Relaxed structures: P63/mmc TaS2(0001) on P63/mmc Sm(0001)

16 cells of TaS2(0001) on 13 of Sm(0001), with [1-210] along [7-5-20]; the film is strained by −1.5% and −1.5% in the plane and +1.4% along its normal. The learned potential PET-MAD placed the film on the substrate, for up to three pairs of terminations. DFT then relaxed up to 6 Å on each side of the interface, with the rest of the substrate held and the rest of the film rigid, and the same atoms of each slab alone.

The interface (64 S, 52 Sm and 32 Ta atoms), relaxed in r2SCAN+rVV10:
148
Lattice="-3.6313 12.5793 0 -9.0784 -9.4345 0 0 0 33.6" pbc="T T F"
Sm -9.077 -7.346 6.845
Sm -7.261 -4.201 6.845
Sm -9.077 -1.056 6.845
Sm -5.445 -1.056 6.845
Sm -1.814 -1.056 6.845
Sm -10.892 2.089 6.845
Sm -7.261 2.089 6.845
Sm -3.63 2.089 6.845
Sm -9.077 5.233 6.845
Sm -5.445 5.234 6.845
Sm -1.814 5.233 6.845
Sm -7.261 8.378 6.845
Sm -3.63 8.378 6.845
Sm -7.257 -6.288 9.63
Sm -9.073 -3.144 9.63
Sm -5.442 -3.144 9.63
Sm -10.889 0.001 9.63
Sm -7.257 0.001 9.63
Sm -3.626 0.001 9.63
Sm -12.704 3.146 9.63
Sm -9.073 3.146 9.63
Sm -5.442 3.146 9.63
Sm -1.81 3.146 9.63
Sm -7.257 6.291 9.63
Sm -3.626 6.291 9.63
Sm -5.442 9.436 9.63
Sm -9.003 -5.241 12.492
Sm -10.938 -2.141 12.497
Sm -3.588 -2.061 12.528
Sm -7.282 -2.018 12.495
Sm -1.818 1.008 12.527
Sm -3.666 10.511 12.528
Sm -5.284 -5.112 12.592
Sm -5.555 0.905 12.614
Sm -9.263 1.141 12.585
Sm -3.606 4.009 12.585
Sm -7.267 4.207 12.556
Sm -10.98 4.381 12.619
Sm -5.257 7.325 12.614
Sm -9.083 -3.139 15.159
Sm -6.751 -5.75 15.528
Sm -5.576 -2.4 15.519
Sm -11.474 -0.478 15.52
Sm -7.982 0.181 15.523
Sm -3.413 0.233 15.499
Sm -12.615 2.843 15.495
Sm -5.688 2.877 15.465
Sm -1.112 2.89 15.513
Sm -9.191 3.494 15.468
Sm -3.426 5.584 15.528
Sm -6.906 6.222 15.47
Sm -5.758 9.513 15.489
S -7.676 2.323 17.53
S -5.433 4.775 17.529
S -8.678 5.492 17.531
S -3.637 -1.616 17.601
S -1.397 0.819 17.596
S -4.044 10.24 17.599
S -8.261 -6.303 17.697
S -5.949 -3.996 17.694
S -6.75 -0.853 17.697
S -9.902 -0.004 17.695
S -4.526 1.579 17.66
S -10.897 3.134 17.661
S -2.304 4.013 17.69
S -3.143 7.166 17.701
S -6.364 7.88 17.663
S -9.076 -3.141 17.81
Ta -1.815 -1.042 19.236
Ta -5.904 2.915 19.2
Ta -9.051 3.661 19.201
Ta -6.831 6.014 19.202
Ta -8.635 -8.138 19.272
Ta -6.385 -5.809 19.263
Ta -9.558 -4.982 19.337
Ta -4.107 -3.429 19.27
Ta -7.245 -2.637 19.34
Ta -10.43 -1.806 19.341
Ta -4.973 -0.26 19.272
Ta -8.114 0.525 19.262
Ta -11.316 1.31 19.268
Ta -2.735 2.13 19.264
Ta -3.657 5.291 19.262
Ta -4.546 8.404 19.276
S -8.175 -6.327 20.844
S -5.889 -3.992 20.841
S -3.611 -1.582 20.797
S -6.772 -0.768 20.845
S -9.938 0.045 20.839
S -1.383 0.781 20.796
S -4.556 1.607 20.794
S -7.691 2.384 20.77
S -10.857 3.15 20.796
S -2.329 3.953 20.838
S -5.478 4.73 20.768
S -8.617 5.473 20.768
S -3.208 7.099 20.845
S -6.372 7.833 20.796
S -4.083 10.248 20.795
S -9.077 -3.146 20.885
S -7.713 -4.449 23.786
S -5.444 -2.091 23.786
S -8.621 -1.304 23.786
S -3.174 0.268 23.786
S -6.351 1.054 23.786
S -9.529 1.84 23.786
S -0.904 2.627 23.786
S -4.082 3.413 23.786
S -7.259 4.199 23.786
S -10.437 4.985 23.786
S -1.812 5.771 23.786
S -4.99 6.558 23.786
S -8.167 7.344 23.786
S -2.72 8.916 23.786
S -5.897 9.703 23.786
S -3.628 12.061 23.786
Ta -8.619 -8.121 25.348
Ta -6.349 -5.762 25.348
Ta -9.527 -4.976 25.348
Ta -4.08 -3.403 25.348
Ta -7.257 -2.617 25.348
Ta -10.435 -1.831 25.348
Ta -1.81 -1.045 25.348
Ta -4.988 -0.259 25.348
Ta -8.165 0.528 25.348
Ta -11.343 1.314 25.348
Ta -2.718 2.1 25.348
Ta -5.896 2.886 25.348
Ta -9.073 3.672 25.348
Ta -3.626 5.245 25.348
Ta -6.803 6.031 25.348
Ta -4.534 8.39 25.348
S -7.713 -4.453 26.924
S -5.443 -2.095 26.924
S -8.621 -1.309 26.924
S -3.174 0.264 26.924
S -6.351 1.05 26.924
S -9.529 1.836 26.924
S -0.904 2.622 26.924
S -4.082 3.409 26.924
S -7.259 4.195 26.924
S -10.437 4.981 26.924
S -1.812 5.767 26.924
S -4.989 6.554 26.924
S -8.167 7.34 26.924
S -2.72 8.912 26.924
S -5.897 9.698 26.924
S -3.628 12.057 26.924

The strained slab of P63/mmc TaS2(0001) alone (64 S and 32 Ta atoms), relaxed in r2SCAN+rVV10:
96
Lattice="-3.6313 12.5793 0 -9.0784 -9.4345 0 0 0 22.4" pbc="T T F"
S -8.175 -6.286 6.572
S -5.904 -3.928 6.572
S -9.081 -3.141 6.572
S -3.635 -1.569 6.572
S -6.812 -0.783 6.572
S -9.99 0.004 6.572
S -1.365 0.79 6.573
S -4.543 1.576 6.572
S -7.72 2.362 6.572
S -10.897 3.148 6.572
S -2.273 3.934 6.572
S -5.45 4.721 6.573
S -8.628 5.507 6.572
S -3.181 7.08 6.572
S -6.359 7.866 6.572
S -4.089 10.224 6.572
Ta -8.626 -8.114 8.144
Ta -6.357 -5.755 8.144
Ta -9.535 -4.968 8.144
Ta -4.088 -3.396 8.144
Ta -7.265 -2.61 8.144
Ta -10.442 -1.825 8.144
Ta -1.818 -1.038 8.144
Ta -4.996 -0.252 8.145
Ta -8.173 0.534 8.144
Ta -11.351 1.321 8.145
Ta -2.726 2.107 8.144
Ta -5.904 2.893 8.144
Ta -9.081 3.68 8.144
Ta -3.633 5.252 8.144
Ta -6.811 6.038 8.145
Ta -4.542 8.397 8.145
S -8.174 -6.284 9.71
S -5.904 -3.926 9.71
S -9.082 -3.139 9.71
S -3.635 -1.567 9.71
S -6.812 -0.781 9.71
S -9.99 0.005 9.709
S -1.365 0.791 9.709
S -4.543 1.578 9.71
S -7.72 2.364 9.71
S -10.898 3.15 9.71
S -2.273 3.936 9.71
S -5.45 4.723 9.71
S -8.628 5.509 9.71
S -3.181 7.082 9.71
S -6.359 7.868 9.71
S -4.089 10.226 9.71
S -7.72 -4.449 12.691
S -5.451 -2.09 12.691
S -8.628 -1.304 12.691
S -3.181 0.269 12.691
S -6.358 1.055 12.691
S -9.536 1.841 12.691
S -0.911 2.627 12.691
S -4.089 3.413 12.691
S -7.266 4.2 12.691
S -10.444 4.986 12.691
S -1.819 5.772 12.691
S -4.997 6.558 12.691
S -8.174 7.344 12.691
S -2.727 8.917 12.691
S -5.905 9.703 12.691
S -3.635 12.062 12.691
Ta -8.626 -8.12 14.253
Ta -6.357 -5.762 14.253
Ta -9.534 -4.975 14.253
Ta -4.087 -3.403 14.253
Ta -7.264 -2.617 14.253
Ta -10.442 -1.831 14.253
Ta -1.817 -1.044 14.253
Ta -4.995 -0.258 14.253
Ta -8.172 0.528 14.253
Ta -11.35 1.314 14.253
Ta -2.725 2.101 14.253
Ta -5.903 2.887 14.253
Ta -9.08 3.673 14.253
Ta -3.633 5.245 14.253
Ta -6.811 6.032 14.253
Ta -4.541 8.39 14.253
S -7.72 -4.453 15.829
S -5.45 -2.094 15.829
S -8.628 -1.308 15.829
S -3.181 0.264 15.829
S -6.358 1.051 15.829
S -9.536 1.837 15.829
S -0.911 2.623 15.829
S -4.089 3.409 15.829
S -7.266 4.195 15.829
S -10.444 4.982 15.829
S -1.819 5.768 15.829
S -4.997 6.554 15.829
S -8.174 7.34 15.829
S -2.727 8.913 15.829
S -5.904 9.699 15.829
S -3.635 12.058 15.829
